Relaxed crystal structures

SrSn3S4 (Pm-3m), relaxed in r2SCAN+rVV10:
{"group": "Pm-3m", "cell": {"a": 5.846}, "sites": [["Sr", "1a", 0, 0, 0], ["Sn", "3c", 0, 0.5, 0.5], ["S", "1b", 0.5, 0.5, 0.5], ["S", "3d", 0.5, 0, 0]]}

Li2Sn2S3 (P-1), relaxed in r2SCAN+rVV10:
{"group": "P-1", "cell": {"a": 6.763, "b": 7.08, "c": 8.639, "alpha": 74.36, "beta": 100.09, "gamma": 123.77}, "sites": [["Li", "2i", 0.1631, 0.7798, 0.0266], ["Li", "2i", 0.3576, 0.3072, 0.1185], ["Sn", "2i", 0.5412, 0.7268, 0.3531], ["Sn", "2i", 0.8117, 0.3564, 0.3624], ["S", "2i", 0.5333, 1.0767, 0.1752], ["S", "2i", 0.775, 0.6831, 0.1666], ["S", "2i", 0.1577, 0.4456, 0.2153]]}
